Relaxed surfaces of CdKAs (Pbca)

Miller indices refer to the conventional cell with roughly a = 11.9 Å, b = 8.0 Å, c = 7.5 Å. A slab's termination, or an adsorbate's site, needn't be the most stable one. Unless it was free, the lattice is the bulk crystal's, which may come from another functional.

A (010) slab (16 As, 16 Cd and 16 K atoms), relaxed in r2SCAN with the first 20 atoms held:
48
Lattice="7.5028 0 0 0 12.1429 0 0 0 30.7859" pbc="T T F"
Cd 6.334 3.561 12.548
Cd 4.92 9.633 12.548
As 1.421 4.23 12.701
As 2.331 10.302 12.701
As 5.172 1.841 14.175
As 6.082 7.913 14.175
Cd 2.582 2.51 14.329
Cd 1.169 8.582 14.329
K 4.046 5.378 15.187
K 7.208 11.45 15.187
K 0.294 5.378 15.599
K 3.457 11.45 15.599
Cd 6.334 2.51 16.457
Cd 4.92 8.582 16.457
As 1.421 1.841 16.611
As 2.331 7.913 16.611
As 5.172 4.23 18.085
As 6.082 10.302 18.085
Cd 2.582 3.561 18.238
Cd 1.169 9.633 18.238
K 3.199 5.063 7.577
K 0.552 11.134 7.577
As 1.605 2.038 8.428
As 2.147 8.11 8.428
Cd 6.917 3.029 9.096
Cd 4.338 9.1 9.096
As 5.032 4.201 10.307
As 6.223 10.273 10.307
Cd 2.443 3.415 10.463
Cd 1.308 9.487 10.463
K 4.108 0.605 10.913
K 7.146 6.677 10.913
K 0.351 0.662 11.679
K 3.401 6.734 11.679
K 4.102 0.662 19.107
K 7.152 6.734 19.107
K 0.357 0.605 19.873
K 3.394 6.677 19.873
Cd 6.194 3.415 20.323
Cd 5.06 9.487 20.323
As 1.28 4.201 20.479
As 2.471 10.273 20.479
Cd 3.165 3.029 21.69
Cd 0.586 9.1 21.69
As 5.356 2.038 22.358
As 5.898 8.11 22.358
K 6.951 5.063 23.209
K 4.303 11.134 23.209

A (010) slab (16 As, 16 Cd and 16 K atoms), relaxed in r2SCAN with the first 20 atoms held:
48
Lattice="7.5028 0 0 0 12.1429 0 0 0 29.7248" pbc="T T F"
Cd 2.582 3.561 11.843
Cd 1.169 9.633 11.843
K 4.046 0.693 12.701
K 7.208 6.765 12.701
K 0.294 0.693 13.114
K 3.457 6.765 13.114
Cd 6.334 3.561 13.972
Cd 4.92 9.633 13.972
As 1.421 4.23 14.125
As 2.331 10.302 14.125
As 5.172 1.841 15.599
As 6.082 7.913 15.599
Cd 2.582 2.51 15.753
Cd 1.169 8.582 15.753
K 4.046 5.378 16.611
K 7.208 11.45 16.611
K 0.294 5.378 17.024
K 3.457 11.45 17.024
Cd 6.334 2.51 17.882
Cd 4.92 8.582 17.882
K 7.251 4.353 7.296
K 4.003 10.425 7.296
As 5.316 1.583 7.553
As 5.938 7.654 7.553
Cd 3.099 1.77 8.614
Cd 0.653 7.841 8.614
K 3.786 5.429 8.923
K 7.468 11.501 8.923
Cd 6.026 2.546 9.906
Cd 5.228 8.618 9.906
As 1.184 2.206 10.139
As 2.567 8.278 10.139
As 5.127 4.198 11.701
As 6.127 10.27 11.701
As 1.376 1.873 18.024
As 2.375 7.945 18.024
As 4.936 3.865 19.586
As 6.319 9.937 19.586
Cd 2.275 3.525 19.819
Cd 1.476 9.597 19.819
K 0.035 0.642 20.802
K 3.716 6.714 20.802
Cd 6.85 4.302 21.111
Cd 4.404 10.373 21.111
As 1.565 4.489 22.172
As 2.187 10.56 22.172
K 3.499 1.718 22.429
K 0.252 7.79 22.429

A (211) slab (24 As, 24 Cd and 24 K atoms), relaxed in r2SCAN:
72
Lattice="10.8367 0 0 -0.4476 16.2691 0 0 0 27.3211" pbc="T T F"
K 9.061 4.025 8.044
K 4.001 11.643 8.074
K 9.088 12.584 8.402
K 3.961 5.282 8.491
Cd 1.442 0.987 8.677
As 3.804 1.737 8.861
Cd 9.674 7.638 8.989
Cd 7.757 15.693 9.017
Cd 3.612 15.401 9.055
As 8.268 9.651 9.21
As 5.921 14.032 9.206
As 9.909 1.172 9.571
As 0.381 5.775 9.658
As 1.591 13.708 9.715
Cd 6.318 7.894 9.829
As 3.874 8.869 9.818
K 0.916 10.294 10.022
As 6.816 5.305 10.331
K 6.579 2.058 10.405
Cd -0.397 15.043 10.83
Cd 2.375 7.05 10.946
K 6.101 11.12 11.133
K 1.757 3.34 11.169
Cd 9.232 5.24 11.443
Cd 6.345 14.333 11.858
Cd 2.446 12.751 12.067
K 3.746 0.357 12.26
Cd 5.172 4.568 12.298
K 9.379 8.558 12.352
As 8.799 14.551 12.834
K 9.515 1.661 12.893
Cd 9.188 11.942 13.095
As 3.123 5.926 13.225
K 3.754 9.309 13.245
As 0.804 10.977 13.268
As 4.385 13.791 13.556
As 6.005 2.478 13.765
As 9.585 5.292 14.054
K 6.635 6.96 14.077
As 7.266 10.343 14.096
Cd 1.201 4.327 14.226
K 0.874 14.608 14.429
As 1.59 1.718 14.488
K 1.01 7.711 14.969
Cd 5.217 11.701 15.024
K 6.643 15.912 15.061
Cd 7.943 3.518 15.254
Cd 4.044 1.936 15.463
Cd 1.157 11.029 15.878
K 4.288 5.149 16.188
K 8.632 12.929 16.153
Cd 8.014 9.219 16.375
Cd 10.787 1.226 16.491
K 3.81 14.211 16.916
As 3.573 10.964 16.99
K 9.473 5.975 17.299
As 6.515 7.401 17.504
Cd 4.071 8.375 17.493
As 8.798 2.561 17.606
As 10.008 10.494 17.664
As 0.48 15.097 17.75
As 4.469 2.237 18.116
As 2.121 6.618 18.111
Cd 2.632 0.576 18.304
Cd 6.777 0.868 18.266
Cd 0.715 8.631 18.332
As 6.585 14.532 18.46
Cd 8.947 15.283 18.644
K 6.428 10.987 18.831
K 1.302 3.685 18.919
K 6.388 4.626 19.247
K 1.328 12.244 19.278

A (210) slab (24 As, 24 Cd and 24 K atoms), relaxed in r2SCAN:
72
Lattice="7.5028 0 0 0 19.7995 0 0 0 28.8972" pbc="T T F"
K 4.018 9.072 7.785
K 7.236 18.972 7.785
K 0.156 9.744 8.331
K 3.595 19.644 8.331
As 5.853 2.121 8.484
As 5.401 12.021 8.484
Cd 0.521 3.307 8.73
Cd 3.231 13.207 8.73
Cd 4.836 4.508 9.039
As 6.113 6.84 9.016
Cd 6.418 14.408 9.039
As 5.141 16.739 9.016
Cd 1.141 6.536 9.726
Cd 2.61 16.435 9.726
As 2.37 4.244 10.168
As 1.381 14.144 10.168
As 2.357 8.713 10.597
As 1.394 18.613 10.597
Cd 4.994 8.191 10.99
Cd 6.26 18.091 10.99
K 4.111 1.724 11.393
K 7.143 11.624 11.393
K 0.302 1.681 11.592
K 3.45 11.58 11.592
K 7.199 5.432 12.56
K 4.055 15.332 12.56
K 3.467 5.873 12.812
K 0.285 15.773 12.812
Cd 1.13 8.996 12.914
Cd 2.621 18.896 12.914
As 6.066 8.481 13.396
As 5.188 18.381 13.396
As 5.174 3.182 14.098
As 6.08 13.082 14.098
Cd 6.289 0.803 14.331
Cd 4.965 10.703 14.331
Cd 2.538 2.921 14.566
Cd 1.214 12.821 14.566
As 1.423 0.541 14.799
As 2.329 10.441 14.799
As 1.436 5.143 15.501
As 2.315 15.042 15.501
Cd 6.373 4.627 15.983
Cd 4.881 14.527 15.983
K 4.036 7.75 16.085
K 7.218 17.65 16.085
K 0.304 8.191 16.337
K 3.448 18.091 16.337
K 4.053 2.043 17.305
K 7.201 11.943 17.305
K 0.359 2 17.504
K 3.392 11.899 17.504
Cd 2.509 5.432 17.907
Cd 1.243 15.332 17.907
As 5.145 4.911 18.3
As 6.109 14.81 18.3
As 5.132 9.379 18.729
As 6.122 19.279 18.729
Cd 6.361 7.088 19.171
Cd 4.893 16.987 19.171
As 1.389 6.784 19.882
Cd 2.667 9.115 19.858
As 2.362 16.684 19.882
Cd 1.085 19.015 19.858
Cd 4.272 0.416 20.167
Cd 6.982 10.316 20.167
As 2.102 1.603 20.414
As 1.65 11.502 20.414
K 7.347 3.879 20.566
K 3.907 13.779 20.566
K 3.484 4.551 21.113
K 0.267 14.451 21.113
